Relaxed point defects in Zn2Mg4As3N9 (Cmc21)

Each is one defect in a periodic cell, named by the atoms that it adds and removes. Nearby atoms may have rearranged, and its site needn't be the most stable one. Unless it was free, the lattice is the bulk crystal's, which may come from another functional.

Al in place of one Mg atom (AlAs12Mg15N36Zn8, charge -1), loosely relaxed in r2SCAN:
72
Lattice="-9.8126 0 0 -4.9063 -8.5165 0 0 0 10.1824" pbc="T T T"
As -4.948 -3.795 0.025
As -9.818 -0.952 0.008
Mg -6.551 -0.907 0.049
Zn -13.054 -6.598 0.081
Zn -6.556 -6.608 0.057
Mg -3.269 -0.933 0.095
N -9.789 -6.401 1.786
N -8.29 -3.805 1.768
N -11.309 -3.853 1.886
N -4.92 -3.608 1.869
N -9.803 -0.779 1.856
N -13.231 -6.737 2.096
N -6.382 -6.731 2.067
N -6.383 -1.029 2.11
N -3.434 -1.047 2.157
As -4.904 -7.56 2.534
Mg -6.599 -4.731 2.523
Mg -3.219 -4.728 2.531
As -9.785 -4.636 2.529
Zn -8.162 -1.955 2.547
Mg -11.39 -7.517 2.562
Mg -8.206 -7.529 2.574
Zn -1.647 -1.995 2.575
As -4.921 -1.898 2.569
N -4.911 -7.709 4.399
N -4.92 -2.088 4.421
N -11.257 -7.394 4.638
N -8.352 -7.384 4.648
N -6.421 -4.617 4.605
N -3.423 -4.613 4.625
N -8.329 -1.761 4.577
N -1.488 -1.758 4.615
As -9.812 -0.937 5.05
Zn -13.049 -6.58 5.122
Zn -6.566 -6.577 5.145
As -4.924 -3.811 5.082
Mg -6.555 -0.881 5.089
Mg -3.277 -0.88 5.078
Mg -8.163 -3.711 5.223
As -9.808 -6.576 5.289
Mg -11.514 -3.696 5.284
N -9.843 -4.794 5.42
N -4.926 -3.643 6.945
N -9.807 -0.803 6.927
N -13.232 -6.771 7.146
N -6.374 -6.763 7.177
N -9.792 -6.61 7.155
N -6.389 -1.073 7.164
N -3.437 -1.097 7.15
N -8.249 -3.819 7.331
As -9.798 -4.731 7.399
N -11.377 -3.854 7.437
As -4.891 -7.594 7.616
As -4.917 -1.927 7.63
Mg -8.133 -7.651 7.732
Mg -11.464 -7.619 7.723
Mg -6.538 -4.786 7.682
Mg -3.316 -4.801 7.681
Zn -8.17 -1.885 7.681
Zn -1.646 -1.883 7.706
N -4.857 -7.745 9.487
N -9.661 -4.872 9.452
N -4.913 -2.089 9.502
N -11.283 -7.43 9.75
N -3.518 -4.672 9.721
N -8.337 -1.85 9.721
N -1.491 -1.723 9.712
N -8.299 -7.491 9.759
N -6.491 -4.575 9.752
Mg -11.426 -3.787 9.991
Al -8.214 -3.758 10.083
As -9.767 -6.562 10.166

Al in place of one Mg atom (AlAs24Mg31N72Zn16, charge +1), relaxed in r2SCAN:
144
Lattice="-4.9063 8.5165 5.0912 -4.9063 -8.5165 5.0912 9.8126 0 10.1824" pbc="T T T"
N 0.009 -0.811 1.865
N -1.472 1.76 2.078
As 0.006 0.933 2.538
Zn -1.653 -1.923 2.604
N -0.008 0.796 4.402
N -1.483 -1.764 4.617
N 1.472 -1.766 4.616
N -3.419 1.067 4.638
N -3.418 -4.644 4.65
N -1.628 3.965 4.679
N -3.439 6.591 4.658
Zn -3.258 -6.601 5.148
As -4.911 -3.825 5.108
Mg -1.638 -3.742 5.128
Mg -3.27 -0.933 5.121
As -0.009 -0.937 5.089
Mg 3.257 -0.917 5.139
As -4.871 1.933 5.119
Zn -1.649 1.911 5.141
As -4.913 7.533 5.105
Zn 1.631 1.913 5.155
Al -3.282 4.769 5.171
N -0.007 -0.794 6.95
N -4.924 -3.634 6.968
N -4.885 2.103 6.971
N -0.029 4.882 6.971
N -3.437 4.642 7.061
N -3.423 -6.763 7.162
N -1.501 -3.879 7.197
N 1.476 -3.873 7.221
N -6.392 -1.061 7.196
N -3.439 -1.074 7.189
N 3.423 -1.072 7.203
N -1.479 1.769 7.151
N 1.479 1.76 7.171
N -6.398 4.633 7.171
As -4.915 -1.922 7.65
As -0.002 0.938 7.632
As -4.921 3.814 7.642
Mg -1.637 -7.589 7.672
Mg -6.561 -4.772 7.652
Mg -3.288 -4.778 7.66
As -0.014 -4.696 7.672
Zn -1.649 -1.918 7.696
Zn 1.635 -1.91 7.712
As 4.894 -1.932 7.665
Mg -6.54 0.933 7.664
Mg -3.252 0.913 7.679
Mg 3.263 0.924 7.687
Mg -1.654 3.737 7.682
Mg 1.623 3.74 7.684
Zn -3.258 6.609 7.707
N -0.028 -4.88 9.524
N -4.926 -2.091 9.512
N 4.894 -2.111 9.52
N -0.011 0.794 9.494
N 4.894 3.639 9.515
N -4.878 3.652 9.488
N -0.015 6.414 9.517
N -1.489 -7.439 9.74
N -3.511 -4.65 9.724
N -1.496 -1.762 9.712
N 1.469 -1.755 9.724
N -6.377 1.079 9.73
N -3.425 1.072 9.739
N 6.385 1.071 9.75
N -1.509 3.883 9.735
N 1.473 3.878 9.75
N 3.405 -4.649 9.76
N 3.435 1.075 9.758
As -0.012 -6.591 10.21
As -4.96 -3.788 10.216
As 4.895 -3.827 10.209
Mg -1.686 -3.748 10.211
Mg 1.621 -3.739 10.226
Mg -6.561 -0.923 10.205
Mg -3.275 -0.92 10.226
As -0.016 -0.937 10.182
Mg 3.259 -0.923 10.227
Mg 6.535 -0.932 10.214
As -4.897 1.926 10.194
Zn 1.636 1.913 10.242
As 4.911 1.932 10.207
As -0.017 4.696 10.21
Mg 3.258 4.772 10.233
Zn -1.639 1.919 10.25
Mg -3.267 4.787 10.267
N -0.015 -0.797 12.046
N -4.909 2.112 12.049
N -0.009 -6.412 12.065
N 4.901 -3.638 12.063
N 4.921 2.118 12.073
N -0.019 4.875 12.064
N 6.404 4.653 12.232
N 3.431 -6.782 12.277
N -1.509 -3.879 12.277
N 1.477 -3.877 12.298
N -6.394 -1.071 12.273
N -3.444 -1.073 12.292
N 3.432 -1.065 12.297
N 6.38 -1.081 12.285
N -1.486 1.759 12.263
N 1.474 1.751 12.259
N 3.421 4.629 12.319
N 1.466 7.436 12.292
As -0.019 -4.694 12.75
As -0.007 0.932 12.729
Mg 6.551 0.915 12.748
As 4.935 3.84 12.73
Mg 1.631 -7.599 12.767
Mg 3.263 -4.791 12.753
Mg 6.535 -4.782 12.763
As -4.921 -1.919 12.755
Zn -1.651 -1.92 12.791
Zn 1.636 -1.91 12.777
As 4.902 -1.93 12.752
Mg -3.272 0.925 12.77
Mg 3.271 0.937 12.751
Mg -1.651 3.733 12.788
Mg 1.624 3.731 12.76
Zn 3.254 6.602 12.779
N 4.959 -7.787 14.591
N 4.899 -2.106 14.609
N -0.004 0.791 14.594
N 5.047 3.698 14.637
N 3.426 -4.661 14.821
N -1.481 -1.765 14.814
N 1.488 -1.745 14.797
N -3.441 1.074 14.838
N 3.451 1.128 14.821
N 1.476 3.871 14.826
N 3.42 6.741 14.803
Zn 3.28 -6.614 15.327
Mg 1.646 -3.738 15.259
Mg -3.273 -0.924 15.313
As 0.002 -0.941 15.27
Mg 3.269 -0.896 15.296
Zn -1.647 1.907 15.343
Zn 1.629 1.919 15.328
Mg 3.26 4.76 15.283
N 0.01 -0.815 17.142
N 1.482 1.752 17.346
Zn 1.65 -1.928 17.848
As 0.012 0.914 17.816

Al in place of one Mg atom (AlAs12Mg15N36Zn8, charge +1), loosely relaxed in HSE06:
72
Lattice="-9.8126 0 0 -4.9063 -8.5165 0 0 0 10.1824" pbc="T T T"
As -9.775 -6.587 0.032
Mg -11.496 -3.765 0.006
As -4.955 -3.777 0.041
As -9.826 -0.985 0.024
Mg -6.557 -0.901 0.018
Mg -3.271 -0.924 0.048
Zn -13.083 -6.594 0.078
Zn -6.54 -6.614 0.055
Al -8.189 -3.745 0.089
N -9.796 -6.419 1.872
N -4.923 -3.62 1.875
N -9.81 -0.801 1.861
N -8.351 -3.89 1.98
N -13.239 -6.767 2.094
N -6.372 -6.764 2.064
N -11.305 -3.903 2.076
N -6.381 -1.068 2.088
N -3.445 -1.081 2.12
As -4.902 -7.591 2.544
As -9.832 -4.719 2.547
Mg -11.444 -7.594 2.598
Mg -8.152 -7.605 2.599
Mg -6.547 -4.785 2.582
Mg -3.281 -4.779 2.597
Zn -8.16 -1.911 2.61
As -4.921 -1.919 2.578
Zn -1.656 -1.94 2.618
N -4.904 -7.743 4.397
N -9.78 -4.865 4.387
N -4.915 -2.096 4.424
N -6.391 -4.629 4.639
N -8.327 -1.757 4.617
N -1.468 -1.768 4.639
N -11.261 -7.423 4.666
N -8.317 -7.433 4.665
N -3.424 -4.621 4.666
As -9.784 -6.574 5.103
As -4.913 -3.804 5.109
Mg -8.158 -3.728 5.141
As -9.806 -0.94 5.089
Mg -3.264 -0.924 5.133
Zn -13.074 -6.593 5.151
Zn -6.525 -6.589 5.172
Mg -11.446 -3.745 5.153
Mg -6.549 -0.906 5.151
N -9.802 -0.797 6.948
N -9.787 -6.383 6.96
N -4.929 -3.619 6.96
N -13.237 -6.769 7.174
N -6.361 -6.759 7.21
N -11.292 -3.9 7.247
N -8.321 -3.873 7.185
N -6.387 -1.059 7.231
N -3.448 -1.079 7.207
As -4.886 -7.603 7.638
Mg -11.428 -7.562 7.656
Mg -8.161 -7.597 7.665
Mg -6.552 -4.771 7.681
Mg -3.295 -4.783 7.655
As -9.786 -4.69 7.665
Zn -8.165 -1.926 7.691
As -4.918 -1.926 7.667
Zn -1.65 -1.917 7.695
N -4.856 -7.801 9.494
N -4.918 -2.094 9.517
N -9.681 -4.829 9.555
N -11.266 -7.384 9.729
N -8.326 -7.445 9.735
N -3.517 -4.647 9.722
N -1.486 -1.779 9.724
N -6.523 -4.545 9.795
N -8.349 -1.913 9.769

Al in place of one Mg atom (AlAs12Mg15N36Zn8, charge -1), loosely relaxed in HSE06:
72
Lattice="-9.8126 0 0 -4.9063 -8.5165 0 0 0 10.1824" pbc="T T T"
As -4.952 -3.78 0.028
As -9.819 -0.953 0.011
Zn -13.057 -6.591 0.084
Zn -6.559 -6.605 0.055
Mg -6.556 -0.904 0.051
Mg -3.266 -0.931 0.093
N -9.788 -6.391 1.779
N -8.307 -3.812 1.768
N -9.802 -0.759 1.847
N -11.294 -3.865 1.882
N -4.922 -3.59 1.864
N -13.235 -6.733 2.103
N -6.373 -6.73 2.069
N -6.376 -1.03 2.114
N -3.437 -1.044 2.158
As -4.901 -7.559 2.538
Mg -6.602 -4.727 2.521
Mg -3.215 -4.721 2.531
As -9.783 -4.646 2.543
Zn -8.162 -1.953 2.549
Mg -11.388 -7.513 2.565
Mg -8.205 -7.523 2.578
Zn -1.647 -2.001 2.568
As -4.917 -1.892 2.572
N -4.913 -7.732 4.389
N -4.923 -2.089 4.414
N -11.255 -7.388 4.645
N -6.412 -4.607 4.606
N -3.432 -4.601 4.627
N -8.337 -1.759 4.583
N -1.483 -1.763 4.614
N -8.355 -7.377 4.656
Zn -13.054 -6.576 5.119
Zn -6.562 -6.573 5.143
As -4.925 -3.798 5.085
As -9.816 -0.939 5.054
Mg -6.56 -0.877 5.093
Mg -3.274 -0.878 5.073
Mg -8.166 -3.714 5.222
As -9.81 -6.577 5.293
Mg -11.512 -3.702 5.283
N -9.843 -4.801 5.43
N -4.926 -3.629 6.939
N -9.806 -0.786 6.918
N -13.236 -6.773 7.147
N -3.439 -1.101 7.147
N -6.365 -6.768 7.183
N -9.792 -6.611 7.151
N -6.382 -1.078 7.169
N -8.253 -3.834 7.33
As -9.794 -4.744 7.398
N -11.367 -3.873 7.44
As -4.887 -7.597 7.622
As -4.912 -1.925 7.631
Mg -8.131 -7.656 7.733
Mg -11.465 -7.621 7.724
Mg -6.535 -4.787 7.683
Mg -3.318 -4.802 7.682
Zn -8.168 -1.896 7.676
Zn -1.645 -1.894 7.701
N -9.66 -4.888 9.441
N -4.854 -7.766 9.48
N -4.915 -2.091 9.492
N -3.532 -4.661 9.72
N -8.346 -1.854 9.722
N -1.485 -1.723 9.709
N -8.307 -7.489 9.759
N -11.281 -7.425 9.75
N -6.486 -4.561 9.755
Mg -11.426 -3.79 9.987
Al -8.22 -3.766 10.085
As -9.769 -6.565 10.167

Al in place of one Mg atom (AlAs12Mg15N36Zn8, atomic moments summing to 0.7 μB), loosely relaxed in HSE06:
72
Lattice="-9.8126 0 0 -4.9063 -8.5165 0 0 0 10.1824" pbc="T T T"
As -4.941 -3.799 0.03
As -9.823 -0.973 0.014
Zn -13.065 -6.635 0.075
As -9.845 -6.606 0.085
Zn -6.602 -6.63 0.059
Al -8.209 -3.717 0.06
Mg -6.549 -0.951 0.051
Mg -3.272 -0.933 0.061
N -4.913 -3.639 1.868
N -9.811 -0.801 1.858
N -9.804 -6.52 2.036
N -8.361 -3.921 1.964
N -13.24 -6.783 2.106
N -6.381 -6.78 2.073
N -11.294 -3.934 2.076
N -6.378 -1.108 2.118
N -3.436 -1.105 2.134
Mg -11.457 -7.631 2.647
Mg -8.152 -7.63 2.645
As -4.907 -7.596 2.553
As -9.831 -4.785 2.551
Mg -6.549 -4.796 2.553
Mg -3.272 -4.798 2.579
Zn -1.64 -1.966 2.603
Zn -8.178 -1.934 2.594
As -4.908 -1.945 2.592
N -4.91 -7.733 4.408
N -9.775 -4.861 4.394
N -4.901 -2.107 4.436
N -6.376 -4.634 4.606
N -3.421 -4.631 4.645
N -1.465 -1.753 4.62
N -8.326 -1.733 4.592
N -11.263 -7.429 4.716
N -8.318 -7.435 4.715
As -9.786 -6.558 5.14
As -4.905 -3.816 5.106
Mg -11.442 -3.738 5.106
Mg -8.146 -3.716 5.071
As -9.806 -0.93 5.09
Zn -13.068 -6.592 5.167
Zn -6.534 -6.579 5.185
Mg -6.541 -0.912 5.155
Mg -3.258 -0.921 5.15
N -9.802 -0.779 6.947
N -9.791 -6.328 6.984
N -4.916 -3.625 6.957
N -8.277 -3.821 7.069
N -13.236 -6.76 7.187
N -6.369 -6.744 7.222
N -11.305 -3.857 7.152
N -6.37 -1.063 7.216
N -3.446 -1.066 7.213
As -9.763 -4.572 7.629
Mg -11.42 -7.564 7.683
Mg -8.186 -7.573 7.7
As -4.892 -7.587 7.65
Mg -6.568 -4.75 7.674
Mg -3.263 -4.771 7.65
Zn -8.147 -1.919 7.686
As -4.908 -1.926 7.665
Zn -1.655 -1.917 7.697
N -9.668 -4.526 9.41
N -4.882 -7.784 9.5
N -4.906 -2.114 9.516
N -3.495 -4.666 9.724
N -1.489 -1.762 9.726
N -11.314 -7.514 9.756
N -8.362 -7.486 9.767
N -6.523 -4.542 9.796
N -8.331 -1.871 9.771
Mg -11.453 -3.765 10.178
